Relaxed point defects in MgZn2Te3 (Imm2)

Each is one defect in a periodic cell, named by the atoms that it adds and removes. Nearby atoms may have rearranged, and its site needn't be the most stable one. Unless it was free, the lattice is the bulk crystal's, which may come from another functional.

Zn in place of one Te atom (Mg8Te23Zn17, charge -4), relaxed in r2SCAN:
48
Lattice="8.7866 0 -6.2478 -8.7866 0 -6.2478 0 13.2298 0" pbc="T T T"
Mg -0.012 0.773 -12.137
Zn -0.032 8.555 -11.45
Te -0.003 5.631 -11.045
Te -0.017 11.384 -10.975
Zn -0.001 2.881 -10.631
Zn -1.98 2.135 -9.627
Zn 1.97 2.123 -9.622
Mg -2.045 6.545 -9.455
Mg 2.04 6.528 -9.445
Zn -2.109 11.087 -9.41
Zn 2.081 11.083 -9.423
Te -2.252 0.011 -7.888
Te 2.24 0.002 -7.89
Te -2.173 8.886 -7.839
Te 2.152 8.882 -7.847
Te -2.252 4.329 -7.723
Te 2.239 4.32 -7.715
Te -6.702 8.91 -7.687
Te 6.68 8.915 -7.698
Zn -4.439 8.89 -6.359
Zn 4.42 8.888 -6.365
Mg -4.478 0.005 -6.291
Mg -0.008 0.014 -6.279
Mg 4.463 0.001 -6.286
Zn -0.009 4.404 -6.313
Zn -0.008 8.866 -6.274
Zn -4.407 4.4 -6.244
Zn 4.399 4.401 -6.244
Te -0.008 6.65 -4.812
Te -4.47 6.682 -4.837
Te 4.454 6.684 -4.837
Te -4.422 2.25 -4.673
Te -0.009 2.291 -4.652
Te 4.408 2.252 -4.672
Te -4.423 10.967 -4.645
Te -0.008 10.963 -4.64
Te 4.399 10.96 -4.641
Zn -2.267 2.207 -3.195
Zn 2.251 2.205 -3.195
Mg -2.262 6.723 -3.144
Mg 2.247 6.726 -3.143
Zn -2.225 11 -3.072
Zn 2.202 10.993 -3.058
Te -2.111 0.03 -1.681
Te 2.093 0.03 -1.679
Te -2.286 4.375 -1.672
Te 2.278 4.375 -1.672
Zn -0.003 3.415 -0.473

Zn in place of one Te atom (Mg8Te23Zn17, charge +1, atomic moments summing to 0.5 μB), relaxed in r2SCAN:
48
Lattice="8.7866 0 -6.2478 -8.7866 0 -6.2478 0 13.2298 0" pbc="T T T"
Te -0.001 6.598 -10.999
Te 0.002 10.871 -10.806
Zn 0.003 2.651 -10.406
Zn -2.292 2.309 -9.473
Zn 2.295 2.297 -9.467
Mg -2.237 6.636 -9.347
Mg 2.235 6.634 -9.348
Zn -2.242 11.012 -9.345
Zn 2.247 11.009 -9.346
Te -2.167 0.064 -8.028
Te 2.17 0.058 -8.022
Te 2.195 4.35 -7.766
Te -2.195 4.354 -7.764
Te -6.567 4.281 -7.718
Te 6.564 4.284 -7.72
Te -6.593 8.863 -7.748
Te -2.199 8.906 -7.742
Te 2.201 8.904 -7.742
Te 6.595 8.861 -7.748
Zn 0 4.4 -6.251
Mg -4.314 13.218 -6.27
Mg -0.001 13.224 -6.296
Mg 4.319 13.217 -6.267
Zn -4.348 4.398 -6.212
Zn 4.347 4.397 -6.212
Zn -4.39 8.83 -6.246
Zn 4.392 8.829 -6.246
Zn 0.001 8.852 -6.237
Te -4.38 6.615 -4.799
Te 0.002 6.61 -4.809
Te 4.38 6.614 -4.799
Te -4.31 2.269 -4.661
Te 0.001 2.27 -4.663
Te 4.311 2.269 -4.663
Te -4.381 10.944 -4.646
Te 4.384 10.941 -4.645
Te 0.001 10.965 -4.631
Zn -2.141 2.217 -3.144
Zn 2.142 2.216 -3.145
Mg -2.184 6.585 -3.117
Mg 2.185 6.584 -3.115
Zn -2.201 10.962 -3.128
Zn 2.204 10.963 -3.128
Te 2.253 -0.001 -1.694
Te -2.249 13.228 -1.694
Mg 0.002 12.707 -0.3
Zn -0.002 4.639 -0.177
Zn 0.001 8.812 -0.003

Zn in place of one Te atom (Mg8Te23Zn17, charge +3, atomic moments summing to 0.5 μB), relaxed in r2SCAN:
48
Lattice="8.7866 0 -6.2478 -8.7866 0 -6.2478 0 13.2298 0" pbc="T T T"
Te 0.002 6.553 -11.022
Te 0.001 10.877 -10.835
Zn 0.004 4.05 -9.62
Mg -2.297 6.685 -9.403
Mg 2.301 6.686 -9.403
Zn -2.252 10.93 -9.417
Zn 2.253 10.931 -9.417
Zn -2.713 2.153 -9.087
Zn 2.714 2.155 -9.087
Te -2.17 13.16 -7.978
Te 2.169 13.161 -7.978
Te -6.552 4.273 -7.812
Te -2.179 4.35 -7.794
Te 6.556 4.272 -7.811
Te 2.184 4.351 -7.791
Te -6.595 8.847 -7.781
Te 6.595 8.847 -7.781
Te -2.18 8.888 -7.762
Te 2.181 8.889 -7.76
Zn -4.392 8.837 -6.32
Zn 4.393 8.837 -6.32
Mg -4.368 13.117 -6.267
Mg 4.368 13.118 -6.268
Mg 0 13.179 -6.257
Zn 0.001 4.339 -6.17
Zn -4.497 4.401 -6.165
Zn 4.501 4.402 -6.165
Zn 0 8.833 -6.247
Te -4.353 6.622 -4.865
Te 0 6.583 -4.853
Te 4.357 6.623 -4.864
Te -4.324 2.227 -4.717
Te 0 2.217 -4.667
Te 4.325 2.227 -4.716
Te -4.38 10.881 -4.66
Te 4.381 10.882 -4.66
Te 0 10.924 -4.647
Zn -2.146 2.164 -3.173
Zn 2.146 2.164 -3.173
Mg -2.179 6.594 -3.166
Mg 2.181 6.595 -3.167
Zn -2.196 10.943 -3.173
Zn 2.196 10.943 -3.173
Te -2.26 13.195 -1.743
Te 2.261 13.194 -1.742
Zn 0.002 4.745 -0.386
Mg 0 12.659 -0.389
Zn 0 8.901 -0.077

Zn in place of one Te atom (Mg8Te23Zn17, charge -1, atomic moments summing to 0.5 μB), relaxed in r2SCAN:
48
Lattice="8.7866 0 -6.2478 -8.7866 0 -6.2478 0 13.2298 0" pbc="T T T"
Zn -0.185 4.454 -12.352
Mg 0.363 0.259 -12.067
Te -0.051 6.76 -11.055
Te 0.06 10.994 -10.841
Zn -0.067 2.653 -10.734
Zn 2.023 1.598 -10.002
Zn -2.21 2.358 -9.604
Mg 2.13 6.512 -9.362
Mg -2.265 6.606 -9.403
Zn 2.242 10.935 -9.322
Zn -2.148 11.011 -9.336
Te -2.119 0.075 -8.042
Te 2.024 4.081 -8.014
Te 2.299 13.146 -7.908
Te -2.285 4.348 -7.768
Te 6.501 4.383 -7.772
Te -6.564 8.898 -7.753
Te 6.598 8.91 -7.754
Te -6.682 4.343 -7.674
Te 2.207 8.809 -7.749
Te -2.197 8.882 -7.745
Zn 4.197 4.313 -6.416
Mg 0.041 0.01 -6.303
Zn -0.026 4.338 -6.339
Mg -4.266 13.218 -6.324
Zn -4.445 4.343 -6.21
Zn 0.01 8.825 -6.23
Zn 4.393 8.825 -6.228
Zn -4.371 8.883 -6.196
Mg 4.496 13.226 -6.24
Te 4.324 6.541 -4.88
Te -4.439 6.617 -4.802
Te -0.001 6.565 -4.834
Te 4.274 2.299 -4.676
Te -4.294 2.195 -4.638
Te -0.013 2.268 -4.639
Te 4.432 10.939 -4.614
Te -4.323 11.001 -4.584
Te 0.013 10.972 -4.634
Mg -2.216 6.634 -3.158
Zn -2.155 2.215 -3.055
Zn 2.148 2.272 -3.087
Mg 2.184 6.577 -3.104
Zn 2.214 11.013 -3.114
Zn -2.124 11.097 -3.012
Te 2.245 0.017 -1.664
Te -1.948 0.085 -1.476
Zn 0.014 8.951 -0.009

Zn in place of one Te atom (Mg8Te23Zn17, charge -3, atomic moments summing to 0.4 μB), loosely relaxed in r2SCAN:
48
Lattice="8.7866 0 -6.2478 -8.7866 0 -6.2478 0 13.2298 0" pbc="T T T"
Zn 0 4.252 -12.483
Zn 0.001 8.979 -12.38
Mg 0.001 0.62 -11.947
Te 0.001 6.691 -11.132
Te 0.001 11.132 -10.877
Zn 0.001 2.852 -10.638
Zn -1.944 1.732 -9.906
Zn 1.945 1.732 -9.906
Mg -2.135 6.479 -9.385
Mg 2.137 6.479 -9.384
Zn -2.147 10.958 -9.325
Zn 2.148 10.958 -9.325
Te -2.252 13.143 -7.87
Te 2.254 13.143 -7.87
Te -2.177 4.18 -7.844
Te 2.18 4.18 -7.843
Te -6.546 4.391 -7.804
Te 6.548 4.392 -7.805
Te -2.187 8.806 -7.764
Te 2.188 8.806 -7.764
Te -6.603 8.941 -7.754
Te 6.604 8.94 -7.754
Zn 0.001 4.344 -6.35
Mg 0.001 0.015 -6.276
Zn -4.311 4.344 -6.305
Zn 4.313 4.345 -6.304
Mg -4.458 0.022 -6.248
Mg 4.46 0.023 -6.248
Zn 0.001 8.829 -6.222
Zn -4.396 8.86 -6.244
Zn 4.398 8.86 -6.244
Te -4.422 6.614 -4.831
Te 0 6.58 -4.815
Te 4.423 6.614 -4.831
Te -4.333 2.259 -4.634
Te 0 2.277 -4.63
Te 4.334 2.259 -4.634
Te -4.412 10.964 -4.602
Te 0.001 10.966 -4.623
Te 4.415 10.965 -4.603
Zn -2.192 2.234 -3.115
Zn 2.193 2.233 -3.116
Mg -2.228 6.647 -3.14
Mg 2.229 6.647 -3.14
Zn -2.199 11.105 -3.066
Zn 2.201 11.105 -3.067
Te -2.065 0.064 -1.586
Te 2.067 0.064 -1.586
